Relaxed structures: I-42d CuAlSe2(101) on P41212 SiO2(100)

3 cells of CuAlSe2(101) on 3 of SiO2(100), with [11-1] along [001]; the film is strained by +1.3% and −2.5% in the plane and +0.9% along its normal. The learned potential PET-MAD placed the film on the substrate, for up to three pairs of terminations. DFT then relaxed up to 6 Å on each side of the interface, with the rest of the substrate held and the rest of the film rigid, and the same atoms of each slab alone.

The interface (30 Al, 30 Cu, 96 O, 60 Se and 48 Si atoms), relaxed in r2SCAN+rVV10:
264
Lattice="0 6.8552 0 -14.861 0 0 0 0 60.48" pbc="T T F"
O -11.185 0.324 7.734
O -6.232 0.324 7.734
O -1.278 0.324 7.734
Si -10.905 0.175 9.212
Si -5.951 0.175 9.212
Si -0.997 0.175 9.212
O -14.288 6.581 9.681
O -9.335 6.581 9.681
O -4.381 6.581 9.681
O -11.733 5.717 9.994
O -6.78 5.717 9.994
O -1.826 5.717 9.994
O -11.212 1.395 10.281
O -6.258 1.395 10.281
O -1.304 1.395 10.281
Si -13.257 5.606 10.286
Si -8.303 5.606 10.286
Si -3.35 5.606 10.286
O -13.701 4.533 11.335
O -8.747 4.533 11.335
O -3.793 4.533 11.335
Si -11.48 1.703 11.82
Si -6.527 1.703 11.82
Si -1.573 1.703 11.82
O -13.046 2.079 12.054
O -8.092 2.079 12.054
O -3.138 2.079 12.054
O -10.587 2.967 12.3
O -5.633 2.967 12.3
O -0.68 2.967 12.3
Si -13.985 3.332 12.411
Si -9.031 3.332 12.411
Si -4.078 3.332 12.411
O -11.117 0.414 12.733
O -6.164 0.414 12.733
O -1.21 0.414 12.733
O -13.687 3.877 13.885
O -8.733 3.877 13.885
O -3.779 3.877 13.885
Si -10.872 0 14.28
Si -5.918 0 14.28
Si -0.964 0 14.28
O -14.292 6.405 14.49
O -9.338 6.405 14.49
O -4.385 6.405 14.49
O -11.815 5.591 14.618
O -6.862 5.591 14.618
O -1.908 5.591 14.618
Si -13.348 5.141 14.828
Si -8.395 5.141 14.828
Si -3.441 5.141 14.828
O -11.21 1.264 15.223
O -6.256 1.264 15.223
O -1.302 1.264 15.223
O -13.559 4.691 16.361
O -8.605 4.691 16.361
O -3.651 4.691 16.361
Si -11.42 1.714 16.757
Si -6.466 1.714 16.757
Si -1.513 1.714 16.757
O -12.953 2.164 16.967
O -7.999 2.164 16.967
O -3.046 2.164 16.967
O -10.476 2.978 17.095
O -5.523 2.978 17.095
O -0.569 2.978 17.095
Si -13.897 3.428 17.305
Si -8.943 3.428 17.305
Si -3.989 3.428 17.305
O -11.082 0.45 17.7
O -6.128 0.45 17.7
O -1.174 0.45 17.7
O -13.687 3.877 18.838
O -8.733 3.877 18.838
O -3.779 3.877 18.838
Si -10.872 0 19.233
Si -5.918 0 19.233
Si -0.964 0 19.233
O -14.292 6.405 19.444
O -9.338 6.405 19.444
O -4.385 6.405 19.444
O -11.815 5.591 19.572
O -6.862 5.591 19.572
O -1.908 5.591 19.572
Si -13.348 5.141 19.782
Si -8.395 5.141 19.782
Si -3.441 5.141 19.782
O -11.21 1.264 20.177
O -6.256 1.264 20.177
O -1.302 1.264 20.177
O -13.559 4.691 21.315
O -8.605 4.691 21.315
O -3.651 4.691 21.315
Si -11.42 1.714 21.71
Si -6.466 1.714 21.71
Si -1.513 1.714 21.71
O -12.953 2.164 21.92
O -7.999 2.164 21.92
O -3.046 2.164 21.92
O -10.476 2.978 22.049
O -5.523 2.978 22.049
O -0.569 2.978 22.049
Si -13.897 3.428 22.259
Si -8.943 3.428 22.259
Si -3.989 3.428 22.259
O -11.027 0.505 22.669
O -1.236 0.533 22.756
O -6.093 0.589 22.828
O -13.589 3.741 23.808
O -8.848 3.895 23.792
O -3.684 3.863 23.779
O -14.079 6.251 23.813
Si -0.71 6.755 24.133
O -6.808 5.343 24.174
O -11.559 5.403 24.189
Si -5.874 6.655 24.223
Si -10.805 6.831 24.166
O -9.216 6.549 24.334
O -4.306 6.32 24.408
Si -13.117 5.133 24.465
O -1.767 5.599 24.541
Si -8.361 5.192 24.615
Si -3.291 5.104 24.737
O -11.494 0.967 25.256
O -0.505 0.908 25.386
O -6.376 0.504 25.597
O -13.31 5.123 26.051
O -2.665 2.03 26.152
O -8.558 4.89 26.185
O -10.435 3.04 26.334
O -0.442 3.436 26.293
O -3.472 4.543 26.253
Si -1.075 1.961 26.445
O -7.892 2.396 26.4
O -5.214 2.563 26.547
Si -11.531 1.885 26.613
Si -6.526 1.642 26.7
Si -3.706 3.058 26.837
O -12.923 2.67 26.921
Si -8.987 3.497 26.876
Si -13.924 3.98 27.003
Se -10.949 0.4 28.258
O -14.297 4.772 28.349
O -3.481 2.882 28.454
O -9.033 3.626 28.451
Se -5.91 4.767 28.515
Se -0.54 1.575 28.65
Se -6.793 1.251 29.039
Al -0.093 6.018 29.343
Al -5.011 2.838 29.456
Se -2.352 5.535 29.668
Al -2.134 3.158 29.893
Al -9.886 3.878 29.863
Se -12.154 3.599 29.991
Al -11.852 1.278 30.275
Al -6.528 5.953 30.315
Se -13.637 6.837 31.183
Se -3.777 2.194 31.338
Se -8.605 5.16 31.286
Cu -3.061 6.686 31.624
Cu -13.311 4.539 31.88
Cu -8.555 2.908 31.994
Se -10.259 1.313 32.222
Se -0.513 3.476 32.206
Se -5.217 5.859 32.32
Cu -14.666 1.34 32.93
Cu -4.788 3.603 32.997
Cu -9.85 6.013 33.141
Se -1.748 0.059 33.621
Se -6.785 2.365 33.558
Se -11.701 4.635 33.635
Al -6.243 0.076 34.205
Al -11.197 2.361 34.205
Al -1.29 4.646 34.205
Se -13.175 1.188 34.844
Se -3.268 3.474 34.844
Se -8.221 5.759 34.844
Al -2.768 1.206 35.463
Al -7.722 3.491 35.463
Al -12.676 5.776 35.463
Se -4.766 0.054 36.088
Se -9.719 2.339 36.088
Se -14.673 4.624 36.088
Cu -9.218 0.063 36.704
Cu -14.172 2.348 36.704
Cu -4.264 4.633 36.704
Se -1.307 1.181 37.357
Se -6.261 3.466 37.357
Se -11.214 5.752 37.357
Cu -5.762 1.186 37.966
Cu -10.715 3.471 37.966
Cu -0.808 5.756 37.966
Se -7.754 0.012 38.62
Se -12.708 2.297 38.62
Se -2.8 4.582 38.62
Al -12.207 0.03 39.224
Al -2.3 2.315 39.224
Al -7.254 4.6 39.224
Se -4.278 1.143 39.863
Se -9.232 3.428 39.863
Se -14.186 5.713 39.863
Al -8.733 1.16 40.482
Al -13.686 3.445 40.482
Al -3.779 5.73 40.482
Se -10.73 0.008 41.106
Se -0.823 2.293 41.106
Se -5.776 4.578 41.106
Cu -0.321 0.018 41.723
Cu -5.275 2.303 41.723
Cu -10.229 4.588 41.723
Se -7.271 1.136 42.375
Se -12.225 3.421 42.375
Se -2.318 5.706 42.375
Cu -11.726 1.14 42.985
Cu -1.819 3.425 42.985
Cu -6.772 5.71 42.985
Se -3.811 2.252 43.638
Se -8.765 4.537 43.638
Se -13.718 6.822 43.638
Al -8.264 2.269 44.242
Al -13.218 4.554 44.242
Al -3.311 6.839 44.242
Se -10.243 1.097 44.881
Se -0.335 3.382 44.881
Se -5.289 5.667 44.881
Al -14.697 1.114 45.5
Al -4.79 3.399 45.5
Al -9.743 5.684 45.5
Se -6.787 2.247 46.125
Se -11.741 4.532 46.125
Se -1.833 6.817 46.125
Cu -11.239 2.257 46.742
Cu -1.332 4.542 46.742
Cu -6.285 6.827 46.742
Se -13.236 1.09 47.394
Se -3.328 3.375 47.394
Se -8.282 5.66 47.394
Cu -2.842 1.096 47.996
Cu -7.796 3.381 47.996
Cu -12.75 5.666 47.996
Se -9.785 2.217 48.66
Se -14.739 4.502 48.66
Se -4.831 6.787 48.66
Al -14.215 2.248 49.259
Al -4.308 4.534 49.259
Al -9.262 6.819 49.259
Se -1.319 1.007 49.851
Se -6.273 3.292 49.851
Se -11.226 5.577 49.851
Al -5.72 1.04 50.64
Al -10.674 3.325 50.64
Al -0.767 5.61 50.64
Se -12.702 2.053 51.105
Se -2.795 4.338 51.105
Se -7.748 6.623 51.105
Cu -2.869 1.835 51.392
Cu -7.823 4.12 51.392
Cu -12.777 6.405 51.392
Cu -8.663 1.665 51.959
Cu -13.617 3.95 51.959
Cu -3.71 6.235 51.959
Se -4.661 1.26 52.742
Se -9.614 3.545 52.742
Se -14.568 5.83 52.742

The strained slab of I-42d CuAlSe2(101) alone (30 Al, 30 Cu and 60 Se atoms), relaxed in r2SCAN+rVV10:
120
Lattice="0 6.8552 0 -14.861 0 0 0 0 38.4" pbc="T T F"
Se -10.726 0.086 7.143
Se -0.818 2.372 7.144
Se -5.772 4.657 7.144
Se -7.33 1.199 8.093
Se -12.283 3.484 8.093
Se -2.376 5.769 8.093
Al -0.684 0.478 8.434
Al -5.638 2.764 8.434
Al -10.591 5.048 8.433
Al -11.651 1.328 8.894
Al -1.744 3.614 8.895
Al -6.698 5.899 8.895
Se -13.591 0.077 9.676
Se -3.684 2.363 9.676
Se -8.637 4.648 9.676
Cu -3.102 0.04 10.063
Cu -8.055 2.325 10.062
Cu -13.009 4.61 10.062
Se -10.184 1.312 10.821
Se -0.277 3.597 10.822
Se -5.231 5.882 10.822
Cu -14.679 1.306 11.413
Cu -4.772 3.592 11.414
Cu -9.726 5.877 11.414
Se -1.79 0.091 12.103
Se -6.743 2.376 12.103
Se -11.697 4.661 12.103
Al -6.249 0.109 12.704
Al -11.203 2.394 12.704
Al -1.296 4.679 12.704
Se -13.181 1.221 13.343
Se -3.274 3.507 13.343
Se -8.228 5.792 13.343
Al -2.775 1.238 13.961
Al -7.728 3.524 13.961
Al -12.682 5.809 13.961
Se -4.772 0.087 14.586
Se -9.726 2.372 14.586
Se -14.679 4.657 14.586
Cu -9.224 0.096 15.203
Cu -14.178 2.381 15.203
Cu -4.271 4.667 15.203
Se -1.313 1.214 15.855
Se -6.267 3.499 15.855
Se -11.221 5.785 15.855
Cu -5.768 1.219 16.465
Cu -10.722 3.504 16.465
Cu -0.814 5.789 16.465
Se -7.76 0.045 17.118
Se -12.714 2.33 17.118
Se -2.807 4.615 17.118
Al -12.214 0.063 17.722
Al -2.306 2.348 17.722
Al -7.26 4.633 17.722
Se -4.285 1.176 18.361
Se -9.238 3.461 18.361
Se -14.192 5.746 18.361
Al -8.739 1.193 18.98
Al -13.693 3.478 18.98
Al -3.785 5.763 18.98
Se -10.736 0.041 19.605
Se -0.829 2.326 19.605
Se -5.783 4.611 19.605
Cu -0.327 0.05 20.222
Cu -5.281 2.336 20.222
Cu -10.235 4.621 20.222
Se -7.278 1.169 20.874
Se -12.231 3.454 20.874
Se -2.324 5.739 20.874
Cu -11.732 1.173 21.484
Cu -1.825 3.458 21.484
Cu -6.779 5.743 21.484
Se -13.725 0 22.137
Se -3.817 2.285 22.137
Se -8.771 4.57 22.137
Al -3.317 0.017 22.741
Al -8.271 2.302 22.741
Al -13.224 4.587 22.741
Se -10.249 1.13 23.38
Se -0.342 3.415 23.38
Se -5.295 5.7 23.38
Al -14.703 1.147 23.999
Al -4.796 3.432 23.999
Al -9.75 5.717 23.999
Se -6.793 2.28 24.624
Se -11.747 4.565 24.624
Se -1.839 6.85 24.624
Cu -6.292 0.005 25.24
Cu -11.245 2.29 25.24
Cu -1.338 4.575 25.24
Se -13.242 1.123 25.893
Se -3.335 3.408 25.893
Se -8.288 5.693 25.893
Cu -2.849 1.129 26.495
Cu -7.802 3.414 26.495
Cu -12.756 5.699 26.495
Se -9.791 2.25 27.159
Se -14.745 4.535 27.159
Se -4.837 6.82 27.159
Al -14.222 2.281 27.758
Al -4.314 4.566 27.758
Al -9.268 6.852 27.758
Se -1.325 1.04 28.35
Se -6.279 3.325 28.35
Se -11.233 5.61 28.35
Al -5.726 1.073 29.139
Al -10.68 3.358 29.139
Al -0.773 5.643 29.139
Se -12.708 2.086 29.603
Se -2.801 4.371 29.603
Se -7.754 6.656 29.603
Cu -2.876 1.868 29.891
Cu -7.829 4.153 29.891
Cu -12.783 6.438 29.891
Cu -8.67 1.698 30.457
Cu -13.623 3.983 30.457
Cu -3.716 6.268 30.457
Se -4.667 1.293 31.24
Se -9.621 3.578 31.24
Se -14.574 5.863 31.24

The interface (30 Al, 30 Cu, 96 O, 60 Se and 48 Si atoms), relaxed in r2SCAN+rVV10:
264
Lattice="0 6.8552 0 -14.861 0 0 0 0 57.6" pbc="T T F"
O -13.724 3.572 6.874
O -8.771 3.572 6.874
O -3.817 3.572 6.874
O -11.822 5.474 7.433
O -6.868 5.474 7.433
O -1.915 5.474 7.433
O -14.232 6.293 7.353
O -9.278 6.293 7.353
O -4.325 6.293 7.353
Si -13.369 4.84 7.636
Si -8.415 4.84 7.636
Si -3.462 4.84 7.636
Si -10.774 6.593 7.678
Si -5.82 6.593 7.678
Si -0.867 6.593 7.678
O -11.195 1.179 8.144
O -6.242 1.179 8.144
O -1.288 1.179 8.144
O -13.518 4.765 9.294
O -8.565 4.765 9.294
O -3.611 4.765 9.294
Si -11.424 1.758 9.669
Si -6.471 1.758 9.669
Si -1.517 1.758 9.669
O -12.955 2.177 9.866
O -8.001 2.177 9.866
O -3.048 2.177 9.866
O -10.469 3.012 9.953
O -5.515 3.012 9.953
O -0.561 3.012 9.953
Si -13.883 3.47 10.176
Si -8.929 3.47 10.176
Si -3.976 3.47 10.176
O -11.065 0.462 10.578
O -6.112 0.462 10.578
O -1.158 0.462 10.578
O -13.687 3.877 11.725
O -8.733 3.877 11.725
O -3.779 3.877 11.725
Si -10.872 0 12.121
Si -5.918 0 12.121
Si -0.964 0 12.121
O -14.292 6.405 12.331
O -9.338 6.405 12.331
O -4.385 6.405 12.331
O -11.815 5.591 12.459
O -6.862 5.591 12.459
O -1.908 5.591 12.459
Si -13.348 5.141 12.669
Si -8.395 5.141 12.669
Si -3.441 5.141 12.669
O -11.21 1.264 13.064
O -6.256 1.264 13.064
O -1.302 1.264 13.064
O -13.559 4.691 14.202
O -8.605 4.691 14.202
O -3.651 4.691 14.202
Si -11.42 1.714 14.598
Si -6.466 1.714 14.598
Si -1.513 1.714 14.598
O -12.953 2.164 14.808
O -7.999 2.164 14.808
O -3.046 2.164 14.808
O -10.476 2.978 14.936
O -5.523 2.978 14.936
O -0.569 2.978 14.936
Si -13.897 3.428 15.146
Si -8.943 3.428 15.146
Si -3.989 3.428 15.146
O -11.082 0.45 15.541
O -6.128 0.45 15.541
O -1.174 0.45 15.541
O -13.687 3.877 16.679
O -8.733 3.877 16.679
O -3.779 3.877 16.679
Si -10.872 0 17.074
Si -5.918 0 17.074
Si -0.964 0 17.074
O -14.292 6.405 17.284
O -9.338 6.405 17.284
O -4.385 6.405 17.284
O -11.815 5.591 17.413
O -6.862 5.591 17.413
O -1.908 5.591 17.413
Si -13.348 5.141 17.623
Si -8.395 5.141 17.623
Si -3.441 5.141 17.623
O -11.21 1.264 18.018
O -6.256 1.264 18.018
O -1.302 1.264 18.018
O -13.559 4.691 19.156
O -8.605 4.691 19.156
O -3.651 4.691 19.156
Si -11.42 1.714 19.551
Si -6.466 1.714 19.551
Si -1.513 1.714 19.551
O -12.953 2.164 19.761
O -7.999 2.164 19.761
O -3.046 2.164 19.761
O -10.476 2.978 19.889
O -5.523 2.978 19.889
O -0.569 2.978 19.889
Si -13.897 3.428 20.099
Si -8.943 3.428 20.099
Si -3.989 3.428 20.099
O -6.113 0.4 20.436
O -10.927 0.457 20.438
O -1.309 0.524 20.596
O -3.759 3.848 21.646
O -13.594 3.882 21.622
O -8.844 3.837 21.658
O -14.183 6.425 21.783
Si -5.948 6.647 21.916
Si -10.742 0.103 22.009
Si -0.872 6.781 22.017
O -6.827 5.317 22.179
O -11.676 5.654 22.222
O -4.381 6.352 22.206
O -1.845 5.522 22.316
Si -13.217 5.278 22.357
O -9.238 6.42 22.355
Si -8.381 5.064 22.588
Si -3.385 5.128 22.555
O -11.138 1.471 22.784
O -6.534 0.874 22.935
O -0.969 0.884 23.302
O -13.562 5.135 23.926
O -5.471 2.841 24.112
O -8.505 4.556 24.146
O -3.601 4.695 24.125
O -0.564 3.309 24.154
Si -6.398 1.527 24.376
Si -11.534 1.698 24.377
O -2.928 2.138 24.392
Si -1.318 1.906 24.48
O -12.905 2.62 24.521
Si -4.037 3.254 24.69
Si -13.966 3.792 24.665
O -7.877 2.032 24.777
O -10.4 2.809 24.937
Si -8.882 3.254 25.02
O -11.635 0.315 25.066
O -5.781 0.547 25.496
O -0.92 1.482 25.975
Se -9.755 0.152 26.704
Se -14.621 4.529 26.774
Se -4.639 3.087 26.91
Al -4.993 0.631 27.024
Se -8.251 3.598 27.326
Al -0.209 2.198 27.372
Se -2.983 6.272 27.559
Se -12.944 1.253 27.761
Al -9.755 5.27 28.114
Al -8.616 1.338 28.317
Al -13.445 5.926 28.424
Al -3.338 4.15 28.573
Se -6.443 0.506 28.957
Se -1.631 2.617 29.244
Se -11.652 4.577 29.262
Cu -2.17 0.273 29.634
Cu -12.097 2.21 29.729
Cu -6.764 5.297 29.986
Se -4.984 3.795 30.329
Se -0.101 6.034 30.327
Se -9.924 1.416 30.356
Cu -10.504 5.966 30.828
Cu -5.509 1.479 30.943
Cu -0.524 3.791 30.995
Se -3.541 0.272 31.624
Se -8.473 4.847 31.576
Se -13.457 2.544 31.659
Al -13.923 0.281 32.22
Al -8.969 2.567 32.22
Al -4.015 4.852 32.22
Se -6.991 1.394 32.859
Se -2.037 3.679 32.859
Se -11.944 5.965 32.859
Al -2.536 1.411 33.478
Al -12.444 3.696 33.478
Al -7.49 5.981 33.478
Se -0.539 0.259 34.103
Se -10.447 2.545 34.103
Se -5.493 4.83 34.103
Cu -10.948 0.269 34.72
Cu -5.994 2.554 34.72
Cu -1.041 4.839 34.72
Se -3.998 1.387 35.372
Se -13.905 3.672 35.372
Se -8.951 5.957 35.372
Cu -14.404 1.392 35.982
Cu -9.45 3.677 35.982
Cu -4.497 5.962 35.982
Se -12.412 0.218 36.635
Se -7.458 2.503 36.635
Se -2.505 4.788 36.635
Al -7.958 0.236 37.239
Al -3.005 2.521 37.239
Al -12.912 4.806 37.239
Se -1.026 1.349 37.878
Se -10.934 3.634 37.878
Se -5.98 5.919 37.878
Al -11.433 1.365 38.497
Al -6.48 3.65 38.497
Al -1.526 5.936 38.497
Se -9.436 0.214 39.122
Se -4.482 2.499 39.122
Se -14.39 4.784 39.122
Cu -4.984 0.223 39.738
Cu -0.03 2.508 39.738
Cu -9.937 4.793 39.738
Se -12.894 1.341 40.391
Se -7.941 3.627 40.391
Se -2.987 5.912 40.391
Cu -8.44 1.346 41
Cu -3.486 3.631 41
Cu -13.394 5.916 41
Se -6.448 0.172 41.654
Se -1.494 2.457 41.654
Se -11.401 4.742 41.654
Al -1.994 0.19 42.258
Al -11.902 2.475 42.258
Al -6.948 4.76 42.258
Se -9.923 1.303 42.897
Se -4.97 3.588 42.897
Se -0.016 5.873 42.897
Al -5.469 1.32 43.516
Al -0.515 3.605 43.516
Al -10.422 5.89 43.516
Se -3.472 0.168 44.141
Se -13.379 2.453 44.141
Se -8.425 4.738 44.141
Cu -13.88 0.177 44.757
Cu -8.927 2.462 44.757
Cu -3.973 4.748 44.757
Se -6.93 1.296 45.41
Se -1.976 3.581 45.41
Se -11.884 5.866 45.41
Cu -2.462 1.302 46.011
Cu -12.37 3.587 46.011
Cu -7.416 5.872 46.011
Se -0.474 0.137 46.675
Se -10.381 2.422 46.675
Se -5.427 4.708 46.675
Al -10.904 0.169 47.274
Al -5.95 2.454 47.274
Al -0.997 4.739 47.274
Se -3.986 1.212 47.866
Se -13.893 3.498 47.866
Se -8.939 5.783 47.866
Al -14.445 1.245 48.655
Al -9.492 3.53 48.655
Al -4.538 5.816 48.655
Se -7.464 2.259 49.12
Se -2.51 4.544 49.12
Se -12.418 6.829 49.12
Cu -2.436 2.041 49.407
Cu -12.343 4.326 49.407
Cu -7.389 6.611 49.407
Cu -11.502 1.871 49.974
Cu -6.549 4.156 49.974
Cu -1.595 6.441 49.974
Se -0.644 1.466 50.757
Se -10.551 3.751 50.757
Se -5.598 6.036 50.757

The interface (30 Al, 30 Cu, 96 O, 60 Se and 48 Si atoms), relaxed in r2SCAN+rVV10:
264
Lattice="0 6.8552 0 -14.861 0 0 0 0 57.6" pbc="T T F"
O -13.724 3.572 6.862
O -8.771 3.572 6.862
O -3.817 3.572 6.862
O -14.232 6.293 7.342
O -9.278 6.293 7.342
O -4.325 6.293 7.342
O -11.822 5.474 7.422
O -6.868 5.474 7.422
O -1.915 5.474 7.422
Si -13.369 4.84 7.625
Si -8.415 4.84 7.625
Si -3.462 4.84 7.625
Si -10.774 6.593 7.667
Si -5.82 6.593 7.667
Si -0.867 6.593 7.667
O -11.195 1.179 8.133
O -6.242 1.179 8.133
O -1.288 1.179 8.133
O -13.518 4.765 9.282
O -8.565 4.765 9.282
O -3.611 4.765 9.282
Si -11.424 1.758 9.658
Si -6.471 1.758 9.658
Si -1.517 1.758 9.658
O -12.955 2.177 9.855
O -8.001 2.177 9.855
O -3.048 2.177 9.855
O -10.469 3.012 9.942
O -5.515 3.012 9.942
O -0.561 3.012 9.942
Si -13.883 3.47 10.164
Si -8.929 3.47 10.164
Si -3.976 3.47 10.164
O -11.065 0.462 10.567
O -6.112 0.462 10.567
O -1.158 0.462 10.567
O -13.687 3.877 11.714
O -8.733 3.877 11.714
O -3.779 3.877 11.714
Si -10.872 0 12.109
Si -5.918 0 12.109
Si -0.964 0 12.109
O -14.292 6.405 12.32
O -9.338 6.405 12.32
O -4.385 6.405 12.32
O -11.815 5.591 12.448
O -6.862 5.591 12.448
O -1.908 5.591 12.448
Si -13.348 5.141 12.658
Si -8.395 5.141 12.658
Si -3.441 5.141 12.658
O -11.21 1.264 13.053
O -6.256 1.264 13.053
O -1.302 1.264 13.053
O -13.559 4.691 14.191
O -8.605 4.691 14.191
O -3.651 4.691 14.191
Si -11.42 1.714 14.586
Si -6.466 1.714 14.586
Si -1.513 1.714 14.586
O -12.953 2.164 14.796
O -7.999 2.164 14.796
O -3.046 2.164 14.796
O -10.476 2.978 14.924
O -5.523 2.978 14.924
O -0.569 2.978 14.924
Si -13.897 3.428 15.135
Si -8.943 3.428 15.135
Si -3.989 3.428 15.135
O -11.082 0.45 15.53
O -6.128 0.45 15.53
O -1.174 0.45 15.53
O -13.687 3.877 16.668
O -8.733 3.877 16.668
O -3.779 3.877 16.668
Si -10.872 0 17.063
Si -5.918 0 17.063
Si -0.964 0 17.063
O -14.292 6.405 17.273
O -9.338 6.405 17.273
O -4.385 6.405 17.273
O -11.815 5.591 17.401
O -6.862 5.591 17.401
O -1.908 5.591 17.401
Si -13.348 5.141 17.611
Si -8.395 5.141 17.611
Si -3.441 5.141 17.611
O -11.21 1.264 18.007
O -6.256 1.264 18.007
O -1.302 1.264 18.007
O -13.559 4.691 19.145
O -8.605 4.691 19.145
O -3.651 4.691 19.145
Si -11.42 1.714 19.54
Si -6.466 1.714 19.54
Si -1.513 1.714 19.54
O -12.953 2.164 19.75
O -7.999 2.164 19.75
O -3.046 2.164 19.75
O -10.476 2.978 19.878
O -5.523 2.978 19.878
O -0.569 2.978 19.878
Si -13.897 3.428 20.088
Si -8.943 3.428 20.088
Si -3.989 3.428 20.088
O -6.029 0.436 20.421
O -1.238 0.516 20.575
O -11.022 0.551 20.576
O -13.665 3.734 21.642
O -8.818 3.849 21.636
O -3.726 3.944 21.613
O -14.182 6.273 21.846
Si -5.957 6.755 21.938
O -11.67 5.404 22.019
O -6.815 5.397 22.048
Si -10.838 6.786 22.049
Si -0.818 6.839 22.035
Si -13.209 5.101 22.342
O -9.28 6.419 22.281
O -4.424 6.417 22.348
Si -8.334 5.121 22.494
O -1.885 5.7 22.477
Si -3.412 5.18 22.62
O -6.672 1.011 22.855
O -11.437 0.864 23.235
O -0.69 1.114 23.176
O -13.35 4.89 23.918
O -8.361 4.72 24.065
O -2.777 2.102 24.215
O -5.413 2.761 24.179
O -10.315 2.984 24.224
O -3.581 4.61 24.153
Si -6.472 1.515 24.383
Si -1.197 1.834 24.529
Si -11.342 1.759 24.589
Si -3.939 3.112 24.648
O -0.432 3.278 24.699
O -7.861 2.222 24.906
O -12.787 2.495 24.916
Si -8.902 3.43 24.852
Si -13.779 3.769 24.976
O -5.986 0.381 25.355
O -10.853 0.996 25.901
O -0.981 1.045 25.896
Se -13.7 5.476 26.594
Cu -1.055 6.166 26.818
Se -4.053 2.79 26.985
Se -9.45 4.27 26.955
Cu -5.548 1.007 27.084
Cu -10.966 2.48 27.277
Cu -10.06 6.799 27.354
Cu -0.311 1.797 27.547
Se -7.795 0.788 28.124
Cu -4.882 4.697 28.082
Se -2.824 5.763 28.233
Se -13.03 2.57 28.389
Al -3.646 1.093 28.804
Al -8.467 3.01 28.757
Al -13.269 4.928 28.846
Se -11.293 6.26 29.409
Se -1.579 2.108 29.529
Se -6.579 4.309 29.572
Al -1.978 4.404 30.116
Al -6.976 6.608 30.116
Al -11.854 1.611 30.189
Se -9.912 2.961 30.691
Se -14.77 5.434 30.688
Se -4.976 0.866 30.796
Cu -0.524 0.863 31.313
Cu -5.477 3.137 31.352
Cu -10.355 5.25 31.388
Se -13.367 1.972 32.01
Se -3.46 4.257 32.01
Se -8.413 6.542 32.01
Cu -8.912 1.968 32.619
Cu -13.866 4.253 32.619
Cu -3.959 6.538 32.619
Se -1.967 0.856 33.273
Se -6.92 3.141 33.273
Se -11.874 5.426 33.273
Al -12.374 0.839 33.877
Al -2.467 3.124 33.877
Al -7.421 5.409 33.877
Se -10.396 2.011 34.516
Se -0.489 4.296 34.516
Se -5.442 6.581 34.516
Al -5.941 1.994 35.135
Al -10.895 4.279 35.135
Al -0.988 6.564 35.135
Se -13.852 0.861 35.76
Se -3.944 3.146 35.76
Se -8.898 5.431 35.76
Cu -9.399 0.851 36.376
Cu -14.353 3.136 36.376
Cu -4.446 5.421 36.376
Se -7.403 2.018 37.028
Se -12.356 4.303 37.028
Se -2.449 6.588 37.028
Cu -2.948 2.013 37.638
Cu -7.902 4.299 37.638
Cu -12.855 6.584 37.638
Se -10.863 0.902 38.291
Se -0.956 3.187 38.291
Se -5.91 5.472 38.291
Al -6.41 0.884 38.895
Al -11.364 3.17 38.895
Al -1.456 5.455 38.895
Se -4.432 2.057 39.534
Se -9.385 4.342 39.534
Se -14.339 6.627 39.534
Al -14.838 2.04 40.153
Al -4.931 4.325 40.153
Al -9.884 6.61 40.153
Se -7.887 0.906 40.778
Se -12.841 3.192 40.778
Se -2.934 5.477 40.778
Cu -3.435 0.897 41.395
Cu -8.389 3.182 41.395
Cu -13.342 5.467 41.395
Se -1.438 2.064 42.047
Se -6.392 4.349 42.047
Se -11.346 6.634 42.047
Cu -11.845 2.059 42.657
Cu -1.938 4.345 42.657
Cu -6.891 6.63 42.657
Se -4.899 0.948 43.31
Se -9.853 3.233 43.31
Se -14.806 5.518 43.31
Al -0.446 0.93 43.914
Al -5.399 3.215 43.914
Al -10.353 5.501 43.914
Se -13.328 2.103 44.553
Se -3.421 4.388 44.553
Se -8.375 6.673 44.553
Al -8.874 2.086 45.172
Al -13.828 4.371 45.172
Al -3.92 6.656 45.172
Se -1.929 0.953 45.781
Se -6.883 3.238 45.781
Se -11.837 5.524 45.781
Cu -12.274 0.951 46.432
Cu -2.367 3.236 46.432
Cu -7.321 5.521 46.432
Se -10.309 2.159 47.074
Se -0.402 4.444 47.074
Se -5.355 6.729 47.074
Cu -6.053 2.149 47.768
Cu -11.007 4.434 47.768
Cu -1.1 6.719 47.768
Se -13.879 1.014 48.208
Se -3.972 3.299 48.208
Se -8.926 5.585 48.208
Al -9.322 1.026 48.982
Al -14.276 3.311 48.982
Al -4.368 5.596 48.982
Al -2.454 2.074 49.516
Al -7.407 4.359 49.516
Al -12.361 6.644 49.516
Se -7.326 2.046 49.783
Se -12.28 4.331 49.783
Se -2.373 6.616 49.783
Se -10.838 0.961 50.762
Se -0.931 3.246 50.762
Se -5.884 5.531 50.762
